Relaxed structures from a DFT study of these cases:
- a single Mo adatom on hydroxylated α-Al2O3(0001), with 15.3 bridging OH per nm²
- a 2-atom Mo cluster on hydroxylated α-Al2O3(0001), with 15.3 bridging OH per nm²
- a 3-atom Mo cluster on hydroxylated α-Al2O3(0001), with 15.3 bridging OH per nm²
- a 4-atom Mo cluster on hydroxylated α-Al2O3(0001), with 15.3 bridging OH per nm²
- a 5-atom Mo cluster on hydroxylated α-Al2O3(0001), with 15.3 bridging OH per nm²
- a 6-atom Mo cluster on hydroxylated α-Al2O3(0001), with 15.3 bridging OH per nm²

They can include metastable forms and reference structures, such as a clean host or a free molecule. Learned potentials proposed many of the starting structures, and made any amorphous part.

A slab (Al49H21Mo2O84), relaxed in r2SCAN+rVV10 with the first 35 atoms held:
156
Lattice="12.5758 0 0 -6.2879 10.891 0 0 0 26" pbc="T T F"
Al 0.001 0 2
Al 8.085 1.556 2
Al 3.594 3.112 2
Al -0.897 4.668 2
Al 7.187 6.224 2
Al 2.696 7.78 2
Al -1.796 9.336 2
O 11.002 0.59 2.137
O 1.299 1.069 2.137
O 3.871 1.453 2.137
O 6.511 2.146 2.137
O 9.383 2.625 2.137
O -0.621 3.009 2.137
O 2.019 3.702 2.137
O 4.892 4.181 2.137
O 7.464 4.565 2.137
O -2.472 5.258 2.137
O 0.401 5.737 2.137
O 2.972 6.121 2.137
O 5.612 6.814 2.137
O -4.091 7.293 2.137
O -1.519 7.677 2.137
O 1.121 8.369 2.137
O 3.994 8.848 2.137
O 6.565 9.233 2.137
O -3.37 9.925 2.137
O -0.498 10.404 2.137
O 2.074 10.788 2.137
Al 5.39 1.038 3.002
Al 0.899 2.594 3.002
Al 8.984 4.149 3.002
Al 4.492 5.705 3.002
Al 0.001 7.261 3.002
Al -4.49 8.817 3.002
Al 3.594 10.373 3.002
Al 2.696 0.52 3.281
Al 10.78 2.075 3.282
Al 6.289 3.631 3.281
Al 1.798 5.186 3.281
Al -2.695 6.742 3.28
Al 5.389 8.297 3.281
Al 0.9 9.855 3.28
O 4.275 0.066 4.281
O 6.791 0.562 4.277
O 9.601 0.934 4.277
O -0.213 1.62 4.285
O 2.297 2.112 4.281
O 5.106 2.489 4.278
O 7.871 3.179 4.279
O 10.383 3.673 4.277
O 0.615 4.043 4.28
O 3.375 4.731 4.281
O 5.887 5.226 4.275
O 8.699 5.605 4.281
O -1.114 6.291 4.281
O 1.397 6.782 4.277
O 4.205 7.155 4.277
O 6.97 7.846 4.281
O -3.092 8.34 4.281
O -0.285 8.711 4.278
O 2.479 9.402 4.278
O 4.994 9.893 4.279
O -4.775 10.267 4.284
Al -0.896 4.666 5.148
Al -1.794 9.337 5.147
Al 8.091 1.559 5.153
Al 3.595 3.11 5.154
Al 7.18 6.22 5.151
Al 2.695 7.778 5.15
Al 6.286 10.888 5.153
Al 5.397 1.045 5.61
Al 0.896 2.588 5.617
Al 8.98 4.152 5.616
Al 4.482 5.702 5.614
Al 0.002 7.26 5.607
Al -4.497 8.822 5.607
Al 3.593 10.376 5.61
O 8.369 0.129 6.459
O 11.192 0.477 6.466
O 1.122 0.951 6.48
O 3.874 1.676 6.461
O 6.699 2.04 6.465
O 9.204 2.523 6.466
O -0.625 3.227 6.467
O 2.201 3.581 6.472
O 4.703 4.075 6.468
O 7.458 4.795 6.456
O -2.282 5.155 6.463
O 0.212 5.628 6.467
O 2.959 6.34 6.461
O 5.793 6.7 6.461
O 8.293 7.206 6.473
O -1.517 7.901 6.474
O 1.303 8.261 6.459
O 3.799 8.739 6.456
O 6.562 9.448 6.476
O -3.183 9.809 6.478
O -0.67 10.3 6.456
Al 2.717 0.517 7.379
Al 10.785 2.067 7.41
Al 6.29 3.636 7.398
Al 1.798 5.176 7.398
Al -2.71 6.748 7.371
Al 5.357 8.281 7.382
Al 0.927 9.868 7.385
Al 12.559 0.005 7.72
Al 8.069 1.59 7.726
Al 3.571 3.129 7.729
Al -0.919 4.671 7.714
Al 7.165 6.248 7.727
Al 2.654 7.795 7.723
Al -1.756 9.366 7.713
O 8.718 5.807 8.54
H -0.467 6.803 8.521
O 6.94 0.455 8.597
O 9.605 1.111 8.576
O -0.411 1.52 8.631
O 2.447 1.974 8.609
O 5.111 2.657 8.572
O 7.661 3.107 8.621
O -2.055 3.571 8.596
O 0.613 4.21 8.571
O 3.159 4.647 8.627
O 6.042 5.117 8.608
O -1.271 6.249 8.606
O 1.512 6.67 8.59
O 4.183 7.307 8.555
O 6.684 7.743 8.639
O -0.232 8.889 8.558
O 2.284 9.327 8.615
O 5.117 9.78 8.585
H 3.048 9.928 8.641
O -4.757 10.364 8.614
O -2.208 10.874 8.61
H 4.821 0.611 8.662
H 0.325 2.153 8.669
H 8.409 3.728 8.661
H 3.906 5.268 8.66
O -2.834 8.237 8.688
H 7.276 8.493 8.747
H -3.64 8.752 8.831
H 7.293 0.19 9.45
H 2.835 1.72 9.45
H 9.767 1.356 9.487
H 5.288 2.9 9.481
H -1.795 3.398 9.504
H 0.761 4.43 9.491
H 6.407 4.874 9.464
H 8.857 5.955 9.501
H 1.813 6.433 9.47
H 4.393 7.489 9.47
H -0.08 9.128 9.475
H 5.376 9.546 9.477
H -4.646 10.74 9.491
Mo -1.952 7.181 10.665
Mo -3.076 6.224 12.041

A slab (Al49H21Mo2O84), relaxed in r2SCAN+rVV10 with the first 35 atoms held:
156
Lattice="12.5758 0 0 -6.2879 10.891 0 0 0 26" pbc="T T F"
Al 0.001 0 2
Al 8.085 1.556 2
Al 3.594 3.112 2
Al -0.897 4.668 2
Al 7.187 6.224 2
Al 2.696 7.78 2
Al -1.796 9.336 2
O 11.002 0.59 2.137
O 1.299 1.069 2.137
O 3.871 1.453 2.137
O 6.511 2.146 2.137
O 9.383 2.625 2.137
O -0.621 3.009 2.137
O 2.019 3.702 2.137
O 4.892 4.181 2.137
O 7.464 4.565 2.137
O -2.472 5.258 2.137
O 0.401 5.737 2.137
O 2.972 6.121 2.137
O 5.612 6.814 2.137
O -4.091 7.293 2.137
O -1.519 7.677 2.137
O 1.121 8.369 2.137
O 3.994 8.848 2.137
O 6.565 9.233 2.137
O -3.37 9.925 2.137
O -0.498 10.404 2.137
O 2.074 10.788 2.137
Al 5.39 1.038 3.002
Al 0.899 2.594 3.002
Al 8.984 4.149 3.002
Al 4.492 5.705 3.002
Al 0.001 7.261 3.002
Al -4.49 8.817 3.002
Al 3.594 10.373 3.002
Al 2.696 0.519 3.283
Al 10.78 2.074 3.282
Al 6.288 3.629 3.279
Al 1.797 5.187 3.281
Al -2.692 6.744 3.28
Al 5.389 8.3 3.28
Al 0.899 9.854 3.282
O 4.275 0.065 4.283
O 6.788 0.56 4.281
O 9.598 0.933 4.281
O -0.217 1.62 4.283
O 2.296 2.113 4.278
O 5.106 2.487 4.279
O 7.868 3.175 4.28
O 10.38 3.671 4.282
O 0.613 4.043 4.277
O 3.376 4.734 4.277
O 5.889 5.226 4.272
O 8.7 5.601 4.275
O -1.115 6.289 4.281
O 1.399 6.784 4.278
O 4.207 7.157 4.277
O 6.974 7.846 4.275
O -3.092 8.339 4.28
O -0.282 8.713 4.279
O 2.48 9.402 4.282
O 4.994 9.894 4.281
O -4.775 10.266 4.283
Al 3.592 3.111 5.149
Al 7.187 6.222 5.124
Al 8.086 1.554 5.154
Al -0.896 4.667 5.151
Al 2.696 7.779 5.154
Al -1.793 9.334 5.155
Al -6.287 10.889 5.158
Al 5.386 1.038 5.616
Al 0.892 2.591 5.614
Al 8.981 4.145 5.612
Al 4.487 5.706 5.609
Al 0.002 7.264 5.612
Al -4.49 8.819 5.611
Al 3.592 10.376 5.616
O 7.452 4.778 6.446
O 5.806 6.718 6.443
O 8.36 0.123 6.467
O 11.186 0.477 6.475
O 1.111 0.958 6.47
O 3.868 1.675 6.469
O 6.69 2.037 6.481
O 9.189 2.519 6.473
O -0.627 3.235 6.465
O 2.198 3.588 6.462
O 4.696 4.07 6.452
O -2.297 5.15 6.476
O 0.218 5.631 6.46
O 2.973 6.346 6.461
O 8.306 7.184 6.469
O -1.516 7.904 6.462
O 1.308 8.258 6.469
O 3.808 8.743 6.469
O 6.567 9.444 6.475
O -3.185 9.809 6.473
O -0.681 10.301 6.47
Al 2.696 0.514 7.397
Al 10.778 2.084 7.405
Al 6.262 3.626 7.395
Al 1.803 5.188 7.389
Al -2.678 6.75 7.394
Al 5.383 8.294 7.386
Al 0.903 9.853 7.394
Al 12.554 0.023 7.734
Al 8.07 1.575 7.727
Al 3.554 3.125 7.718
Al -0.9 4.693 7.72
Al 7.172 6.21 7.656
Al 2.679 7.799 7.732
Al -1.813 9.36 7.731
O 6.002 5.131 8.527
O 6.947 0.446 8.623
O 9.607 1.109 8.579
O -0.432 1.545 8.631
O 2.429 1.995 8.604
O 5.082 2.682 8.611
O 7.683 3.129 8.583
O -2.057 3.595 8.595
O 0.631 4.212 8.565
O 3.169 4.654 8.614
H 3.928 5.262 8.624
O 8.688 5.809 8.642
O -1.304 6.216 8.609
O 1.552 6.67 8.607
H -0.55 6.83 8.639
O 4.233 7.325 8.56
O -2.931 8.212 8.619
H 7.537 8.403 8.584
O -0.272 8.883 8.569
O 2.276 9.322 8.627
O 5.156 9.761 8.608
O -4.767 10.418 8.567
O -2.224 10.876 8.632
H 4.81 0.605 8.683
H 0.32 2.161 8.669
H 8.893 4.855 8.694
O 6.828 7.732 8.651
H 3.031 9.934 8.654
H 7.334 0.137 9.446
H -2.518 7.88 9.424
H 9.803 1.333 9.489
H 2.797 1.732 9.45
H 5.137 3.052 9.497
H 7.454 3.141 9.517
H -1.766 3.375 9.482
H 0.797 4.446 9.478
H 6.179 5.057 9.488
H 1.915 6.393 9.452
H 4.423 7.469 9.489
H -0.107 9.107 9.485
H 5.474 9.508 9.478
H -4.584 10.625 9.483
Mo 7.806 6.641 10.663
Mo 6.866 5.433 11.981

A slab (Al49H21Mo2O84), relaxed in PBEsol with the first 35 atoms held:
156
Lattice="12.5758 0 0 -6.2879 10.891 0 0 0 26" pbc="T T F"
Al 0.001 0 2
Al 8.085 1.556 2
Al 3.594 3.112 2
Al -0.897 4.668 2
Al 7.187 6.224 2
Al 2.696 7.78 2
Al -1.796 9.336 2
O 11.002 0.59 2.137
O 1.299 1.069 2.137
O 3.871 1.453 2.137
O 6.511 2.146 2.137
O 9.383 2.625 2.137
O -0.621 3.009 2.137
O 2.019 3.702 2.137
O 4.892 4.181 2.137
O 7.464 4.565 2.137
O -2.472 5.258 2.137
O 0.401 5.737 2.137
O 2.972 6.121 2.137
O 5.612 6.814 2.137
O -4.091 7.293 2.137
O -1.519 7.677 2.137
O 1.121 8.369 2.137
O 3.994 8.848 2.137
O 6.565 9.233 2.137
O -3.37 9.925 2.137
O -0.498 10.404 2.137
O 2.074 10.788 2.137
Al 5.39 1.038 3.002
Al 0.899 2.594 3.002
Al 8.984 4.149 3.002
Al 4.492 5.705 3.002
Al 0.001 7.261 3.002
Al -4.49 8.817 3.002
Al 3.594 10.373 3.002
Al 2.695 0.519 3.293
Al 10.781 2.076 3.293
Al 6.288 3.632 3.292
Al 1.797 5.186 3.292
Al -2.694 6.743 3.293
Al 5.392 8.298 3.292
Al 0.897 9.854 3.291
O 4.273 0.068 4.29
O 6.789 0.556 4.29
O 9.599 0.931 4.292
O -0.219 1.622 4.292
O 2.295 2.113 4.287
O 5.108 2.489 4.287
O 7.868 3.179 4.29
O 10.381 3.668 4.289
O 0.617 4.044 4.287
O 3.376 4.736 4.288
O 5.889 5.226 4.287
O 8.702 5.6 4.288
O -1.115 6.291 4.29
O 1.397 6.782 4.286
O 4.212 7.158 4.288
O 6.969 7.847 4.291
O -3.095 8.336 4.287
O -0.281 8.713 4.289
O 2.48 9.404 4.288
O 4.991 9.892 4.29
O -4.773 10.267 4.289
Al 8.084 1.557 5.164
Al 3.593 3.112 5.165
Al -0.895 4.668 5.166
Al 7.189 6.221 5.166
Al 2.697 7.778 5.15
Al -1.799 9.332 5.166
Al -6.284 10.889 5.169
Al 5.383 1.043 5.621
Al 0.897 2.594 5.625
Al 8.981 4.149 5.624
Al 4.49 5.703 5.624
Al -0.001 7.262 5.627
Al -4.494 8.816 5.627
Al 3.594 10.373 5.618
O 8.36 0.112 6.493
O 11.184 0.472 6.495
O 1.111 0.961 6.485
O 3.868 1.679 6.48
O 6.697 2.036 6.481
O 9.199 2.514 6.486
O -0.621 3.233 6.483
O 2.201 3.59 6.486
O 4.707 4.075 6.481
O 7.462 4.787 6.482
O -2.288 5.143 6.487
O 0.214 5.63 6.483
O 2.962 6.343 6.469
O 5.798 6.7 6.488
O 8.301 7.185 6.485
O -1.52 7.903 6.482
O 1.316 8.277 6.479
O 3.811 8.745 6.492
O 6.562 9.456 6.487
O -3.188 9.81 6.489
O -0.694 10.298 6.478
Al 2.697 0.518 7.41
Al 10.789 2.073 7.406
Al 6.287 3.63 7.412
Al 1.793 5.181 7.43
Al -2.69 6.74 7.41
Al 5.4 8.291 7.421
Al 0.87 9.861 7.388
Al 8.065 1.584 7.749
Al 3.567 3.137 7.75
Al 2.687 7.773 7.715
Al 12.557 0.018 7.758
Al -0.924 4.686 7.754
Al 7.168 6.241 7.752
Al -1.821 9.356 7.763
H 3.078 10.033 8.511
O 6.908 0.449 8.598
O 9.608 1.065 8.595
O 2.434 1.997 8.638
O 5.111 2.647 8.602
O 10.522 3.542 8.644
O 0.618 4.206 8.611
O 6.038 5.106 8.645
O 8.714 5.749 8.597
O 1.514 6.698 8.597
H -0.535 6.827 8.645
O 4.219 7.299 8.582
O -0.252 8.883 8.584
O -4.761 10.416 8.598
O 4.07 0 8.655
H 4.834 0.627 8.657
O -0.419 1.549 8.66
H 0.348 2.171 8.679
O 7.668 3.103 8.663
H 8.43 3.732 8.678
O 3.165 4.661 8.651
H 3.912 5.304 8.684
O -1.315 6.22 8.655
O 6.778 7.773 8.659
O -2.941 8.216 8.654
H 7.547 8.393 8.669
O 2.354 9.359 8.663
O 5.146 9.768 8.67
H 7.112 0.226 9.522
H 9.779 1.361 9.501
H 2.863 1.69 9.454
H 5.257 2.966 9.503
H -1.61 3.236 9.453
H 0.801 4.508 9.513
H 6.473 4.799 9.459
H 8.88 6.037 9.505
H 1.768 6.578 9.538
H 4.306 7.491 9.533
H -2.502 7.896 9.46
H -0.032 8.986 9.529
H 5.606 9.412 9.451
H -4.586 10.694 9.507
Mo 2.536 9.359 10.882
Mo 1.935 7.869 11.936

A slab (Al49H21Mo2O84), relaxed in rev-vdW-DF2 with the first 35 atoms held:
156
Lattice="12.5758 0 0 -6.2879 10.891 0 0 0 26" pbc="T T F"
Al 0.001 0 2
Al 8.085 1.556 2
Al 3.594 3.112 2
Al -0.897 4.668 2
Al 7.187 6.224 2
Al 2.696 7.78 2
Al -1.796 9.336 2
O 11.002 0.59 2.137
O 1.299 1.069 2.137
O 3.871 1.453 2.137
O 6.511 2.146 2.137
O 9.383 2.625 2.137
O -0.621 3.009 2.137
O 2.019 3.702 2.137
O 4.892 4.181 2.137
O 7.464 4.565 2.137
O -2.472 5.258 2.137
O 0.401 5.737 2.137
O 2.972 6.121 2.137
O 5.612 6.814 2.137
O -4.091 7.293 2.137
O -1.519 7.677 2.137
O 1.121 8.369 2.137
O 3.994 8.848 2.137
O 6.565 9.233 2.137
O -3.37 9.925 2.137
O -0.498 10.404 2.137
O 2.074 10.788 2.137
Al 5.39 1.038 3.002
Al 0.899 2.594 3.002
Al 8.984 4.149 3.002
Al 4.492 5.705 3.002
Al 0.001 7.261 3.002
Al -4.49 8.817 3.002
Al 3.594 10.373 3.002
Al 2.695 0.519 3.301
Al 10.781 2.076 3.301
Al 6.289 3.631 3.3
Al 1.797 5.186 3.3
Al -2.694 6.742 3.301
Al 5.392 8.298 3.3
Al 0.897 9.854 3.3
O 4.273 0.066 4.299
O 6.79 0.556 4.299
O 9.598 0.933 4.302
O -0.219 1.621 4.302
O 2.297 2.113 4.297
O 5.107 2.49 4.297
O 7.867 3.178 4.299
O 10.383 3.668 4.299
O 0.616 4.045 4.297
O 3.376 4.735 4.299
O 5.891 5.225 4.297
O 8.701 5.601 4.298
O -1.116 6.29 4.3
O 1.398 6.782 4.296
O 4.211 7.159 4.297
O 6.968 7.845 4.301
O -3.093 8.336 4.297
O -0.281 8.714 4.299
O 2.479 9.403 4.299
O 4.992 9.892 4.3
O -4.773 10.268 4.299
Al 8.084 1.557 5.178
Al 3.593 3.112 5.18
Al -0.895 4.668 5.181
Al 7.189 6.221 5.18
Al 2.697 7.778 5.166
Al -1.798 9.333 5.18
Al -6.284 10.889 5.182
Al 5.383 1.042 5.638
Al 0.897 2.594 5.642
Al 8.982 4.15 5.641
Al 4.491 5.704 5.64
Al -0.002 7.262 5.643
Al -4.494 8.816 5.643
Al 3.593 10.373 5.635
O 8.36 0.11 6.516
O 11.184 0.475 6.513
O 1.113 0.962 6.505
O 3.867 1.677 6.502
O 6.697 2.038 6.501
O 9.201 2.515 6.506
O -0.622 3.231 6.505
O 2.2 3.592 6.506
O 4.708 4.075 6.503
O 7.462 4.785 6.504
O -2.289 5.145 6.507
O 0.216 5.63 6.503
O 2.963 6.341 6.491
O 5.798 6.702 6.506
O 8.303 7.186 6.506
O -1.521 7.9 6.503
O 1.314 8.276 6.504
O 3.811 8.746 6.514
O 6.562 9.454 6.506
O -3.189 9.812 6.509
O -0.691 10.299 6.498
Al 2.696 0.518 7.438
Al 10.788 2.074 7.435
Al 6.288 3.629 7.439
Al -2.69 6.74 7.438
Al 5.401 8.292 7.445
Al 0.873 9.859 7.419
Al 1.794 5.182 7.452
Al 2.687 7.774 7.745
Al 12.557 0.019 7.782
Al 8.066 1.583 7.775
Al 3.568 3.136 7.776
Al -0.922 4.687 7.78
Al 7.168 6.241 7.778
Al -1.821 9.356 7.785
O 6.907 0.452 8.625
O 9.608 1.071 8.627
O 5.111 2.646 8.632
O 0.618 4.208 8.64
O 8.712 5.751 8.628
O 1.518 6.696 8.626
O 4.221 7.301 8.61
O -0.257 8.881 8.616
H 3.085 10.006 8.573
O -4.763 10.418 8.628
H 4.828 0.625 8.699
O -0.418 1.546 8.691
O 2.429 2.003 8.664
H 0.345 2.168 8.722
O 7.668 3.099 8.694
O 10.517 3.55 8.67
H 8.427 3.726 8.722
O 3.168 4.659 8.683
O 6.031 5.112 8.67
H 3.918 5.294 8.723
O -1.314 6.217 8.686
H -0.541 6.827 8.694
O 6.776 7.769 8.69
O -2.948 8.223 8.678
H 7.542 8.387 8.714
O 2.35 9.348 8.71
O 5.138 9.775 8.688
O -2.217 10.887 8.686
H 9.775 1.352 9.539
H 2.814 1.726 9.51
H 5.258 2.938 9.543
H -1.656 3.272 9.509
H 0.795 4.489 9.55
H 6.422 4.835 9.514
H 8.879 6.014 9.544
H -2.55 7.934 9.516
H 5.556 9.455 9.505
H -4.591 10.673 9.545
H 7.085 0.262 9.562
H 1.763 6.556 9.564
H 4.337 7.473 9.559
H -0.071 9.002 9.565
Mo 2.456 9.35 10.985
Mo 1.835 7.857 12.04

A slab (Al49H21Mo2O84), relaxed in PBEsol with the first 35 atoms held:
156
Lattice="12.5758 0 0 -6.2879 10.891 0 0 0 26" pbc="T T F"
Al 0.001 0 2
Al 8.085 1.556 2
Al 3.594 3.112 2
Al -0.897 4.668 2
Al 7.187 6.224 2
Al 2.696 7.78 2
Al -1.796 9.336 2
O 11.002 0.59 2.137
O 1.299 1.069 2.137
O 3.871 1.453 2.137
O 6.511 2.146 2.137
O 9.383 2.625 2.137
O -0.621 3.009 2.137
O 2.019 3.702 2.137
O 4.892 4.181 2.137
O 7.464 4.565 2.137
O -2.472 5.258 2.137
O 0.401 5.737 2.137
O 2.972 6.121 2.137
O 5.612 6.814 2.137
O -4.091 7.293 2.137
O -1.519 7.677 2.137
O 1.121 8.369 2.137
O 3.994 8.848 2.137
O 6.565 9.233 2.137
O -3.37 9.925 2.137
O -0.498 10.404 2.137
O 2.074 10.788 2.137
Al 5.39 1.038 3.002
Al 0.899 2.594 3.002
Al 8.984 4.149 3.002
Al 4.492 5.705 3.002
Al 0.001 7.261 3.002
Al -4.49 8.817 3.002
Al 3.594 10.373 3.002
Al 2.696 0.52 3.293
Al 10.779 2.076 3.293
Al 6.289 3.631 3.293
Al 1.797 5.186 3.293
Al -2.695 6.742 3.292
Al 5.389 8.297 3.292
Al 0.9 9.855 3.292
O 4.274 0.068 4.291
O 6.79 0.56 4.286
O 9.604 0.934 4.286
O -0.214 1.622 4.295
O 2.295 2.11 4.291
O 5.108 2.489 4.287
O 7.87 3.181 4.288
O 10.381 3.671 4.287
O 0.616 4.043 4.29
O 3.373 4.733 4.291
O 5.885 5.224 4.284
O 8.701 5.606 4.29
O -1.116 6.294 4.291
O 1.395 6.78 4.286
O 4.207 7.155 4.286
O 6.969 7.848 4.29
O -3.093 8.338 4.291
O -0.283 8.711 4.288
O 2.477 9.403 4.287
O 4.992 9.89 4.288
O -4.772 10.268 4.293
Al 8.092 1.56 5.166
Al 3.594 3.11 5.167
Al -0.898 4.667 5.161
Al 7.179 6.22 5.165
Al 2.694 7.778 5.162
Al -1.794 9.337 5.16
Al 6.285 10.888 5.165
Al 5.398 1.046 5.621
Al 0.894 2.588 5.629
Al 8.979 4.154 5.63
Al 4.481 5.702 5.626
Al -0.001 7.26 5.62
Al -4.497 8.821 5.62
Al 3.592 10.376 5.621
O 8.37 0.132 6.476
O 11.191 0.478 6.484
O 1.122 0.949 6.499
O 3.874 1.678 6.477
O 6.699 2.042 6.484
O 9.205 2.523 6.484
O -0.629 3.227 6.484
O 2.2 3.579 6.492
O 4.701 4.074 6.487
O 7.455 4.798 6.472
O -2.282 5.158 6.483
O 0.211 5.628 6.486
O 2.957 6.341 6.479
O 5.791 6.698 6.479
O 8.291 7.207 6.493
O -1.52 7.902 6.496
O 1.302 8.262 6.479
O 3.795 8.738 6.473
O 6.56 9.449 6.493
O -3.182 9.809 6.497
O -0.669 10.301 6.474
Al 2.72 0.517 7.396
Al 10.784 2.066 7.435
Al 6.289 3.639 7.419
Al 1.796 5.175 7.417
Al -2.713 6.75 7.401
Al 5.352 8.279 7.399
Al 0.93 9.872 7.405
Al 12.555 0.005 7.745
Al -0.923 4.672 7.74
Al 2.649 7.796 7.75
Al -1.753 9.367 7.74
Al 8.067 1.595 7.752
Al 3.568 3.13 7.757
Al 7.162 6.253 7.758
O 6.936 0.453 8.632
O 9.605 1.099 8.606
O 2.44 1.964 8.643
O 5.112 2.641 8.602
O 7.665 3.121 8.649
O 10.504 3.573 8.62
O 0.614 4.191 8.597
O 6.033 5.116 8.643
O 8.718 5.798 8.57
O -1.265 6.257 8.645
O 1.501 6.665 8.625
H -0.445 6.817 8.557
O 4.181 7.286 8.58
O -0.225 8.877 8.586
O 2.29 9.337 8.647
O 5.1 9.78 8.613
O -4.755 10.335 8.645
O -2.202 10.884 8.64
H 4.838 0.634 8.677
O -0.407 1.524 8.662
H 0.335 2.173 8.691
H 8.424 3.752 8.671
O 3.159 4.655 8.659
H 3.918 5.287 8.677
O 6.677 7.756 8.671
O -2.844 8.246 8.727
H 3.073 9.939 8.658
H 7.275 8.525 8.752
H -3.655 8.788 8.849
H 7.351 0.154 9.458
H 9.771 1.38 9.516
H 2.886 1.674 9.457
H 5.291 2.925 9.509
H -1.807 3.411 9.54
H 0.76 4.44 9.522
H 6.45 4.844 9.479
H 8.877 5.973 9.544
H 1.862 6.39 9.484
H 4.404 7.498 9.496
H -0.075 9.155 9.502
H 5.403 9.515 9.496
H -4.644 10.74 9.521
Mo -1.978 7.18 10.677
Mo -3.018 6.255 12.008

A slab (Al49H21Mo2O84), relaxed in rev-vdW-DF2 with the first 35 atoms held:
156
Lattice="12.5758 0 0 -6.2879 10.891 0 0 0 26" pbc="T T F"
Al 0.001 0 2
Al 8.085 1.556 2
Al 3.594 3.112 2
Al -0.897 4.668 2
Al 7.187 6.224 2
Al 2.696 7.78 2
Al -1.796 9.336 2
O 11.002 0.59 2.137
O 1.299 1.069 2.137
O 3.871 1.453 2.137
O 6.511 2.146 2.137
O 9.383 2.625 2.137
O -0.621 3.009 2.137
O 2.019 3.702 2.137
O 4.892 4.181 2.137
O 7.464 4.565 2.137
O -2.472 5.258 2.137
O 0.401 5.737 2.137
O 2.972 6.121 2.137
O 5.612 6.814 2.137
O -4.091 7.293 2.137
O -1.519 7.677 2.137
O 1.121 8.369 2.137
O 3.994 8.848 2.137
O 6.565 9.233 2.137
O -3.37 9.925 2.137
O -0.498 10.404 2.137
O 2.074 10.788 2.137
Al 5.39 1.038 3.002
Al 0.899 2.594 3.002
Al 8.984 4.149 3.002
Al 4.492 5.705 3.002
Al 0.001 7.261 3.002
Al -4.49 8.817 3.002
Al 3.594 10.373 3.002
Al 2.696 0.52 3.301
Al 10.78 2.075 3.301
Al 6.289 3.631 3.301
Al 1.797 5.186 3.301
Al -2.695 6.742 3.3
Al 5.389 8.297 3.3
Al 0.9 9.855 3.3
O 4.273 0.066 4.301
O 6.792 0.56 4.296
O 9.603 0.935 4.296
O -0.215 1.621 4.305
O 2.297 2.11 4.301
O 5.108 2.49 4.297
O 7.869 3.18 4.298
O 10.383 3.671 4.296
O 0.617 4.044 4.3
O 3.373 4.731 4.301
O 5.887 5.224 4.293
O 8.701 5.606 4.3
O -1.116 6.292 4.301
O 1.397 6.78 4.296
O 4.207 7.156 4.296
O 6.968 7.847 4.3
O -3.091 8.338 4.301
O -0.283 8.713 4.298
O 2.477 9.403 4.297
O 4.994 9.89 4.298
O -4.773 10.269 4.304
Al 8.092 1.56 5.181
Al 3.595 3.11 5.181
Al -0.896 4.666 5.176
Al 7.18 6.22 5.178
Al 2.695 7.778 5.177
Al -1.794 9.336 5.175
Al 6.286 10.888 5.181
Al 5.398 1.045 5.638
Al 0.895 2.588 5.646
Al 8.98 4.153 5.645
Al 4.482 5.702 5.642
Al 0 7.26 5.636
Al -4.497 8.821 5.637
Al 3.594 10.376 5.638
O 8.369 0.129 6.497
O 11.191 0.478 6.505
O 1.125 0.95 6.52
O 3.874 1.675 6.5
O 6.698 2.042 6.504
O 9.207 2.523 6.505
O -0.626 3.226 6.507
O 2.2 3.582 6.511
O 4.704 4.074 6.507
O 7.456 4.794 6.492
O -2.282 5.159 6.502
O 0.213 5.629 6.509
O 2.958 6.339 6.5
O 5.791 6.701 6.499
O 8.293 7.207 6.512
O -1.519 7.899 6.515
O 1.303 8.263 6.498
O 3.8 8.739 6.495
O 6.561 9.447 6.516
O -3.183 9.809 6.519
O -0.668 10.3 6.494
Al 2.721 0.516 7.425
Al 6.291 3.636 7.445
Al 1.798 5.175 7.445
Al -2.711 6.748 7.425
Al 5.356 8.28 7.429
Al 0.929 9.87 7.431
Al 10.786 2.067 7.459
Al 12.558 0.005 7.773
Al 8.069 1.593 7.779
Al 3.571 3.13 7.782
Al -0.921 4.674 7.768
Al 7.163 6.249 7.78
Al 2.652 7.795 7.776
Al -1.754 9.364 7.767
O 9.607 1.099 8.635
O 5.113 2.642 8.631
O 0.616 4.194 8.628
O 8.717 5.793 8.595
H -0.456 6.82 8.595
O 4.183 7.292 8.614
O -0.225 8.876 8.612
O 5.104 9.783 8.644
O 6.931 0.457 8.658
H 4.838 0.625 8.72
O -0.405 1.524 8.693
O 2.437 1.972 8.67
H 0.339 2.167 8.732
O 7.667 3.116 8.681
O 10.508 3.574 8.654
H 8.422 3.745 8.717
O 3.164 4.652 8.69
O 6.028 5.118 8.667
H 3.922 5.28 8.721
O -1.267 6.254 8.677
O 1.504 6.669 8.655
O 6.683 7.747 8.703
O 2.29 9.333 8.678
H 3.065 9.939 8.702
O -4.755 10.347 8.679
O -2.2 10.879 8.672
O -2.84 8.239 8.759
H 7.281 8.507 8.808
H -3.651 8.771 8.894
H 7.303 0.184 9.512
H 2.841 1.71 9.514
H 5.29 2.901 9.547
H 6.407 4.869 9.528
H 1.837 6.415 9.53
H 4.396 7.491 9.535
H -0.072 9.128 9.535
H 5.377 9.542 9.542
H 9.768 1.359 9.553
H -1.808 3.406 9.574
H 0.764 4.423 9.557
H 8.863 5.959 9.566
H -4.648 10.736 9.562
Mo -1.974 7.166 10.765
Mo -3.045 6.229 12.074
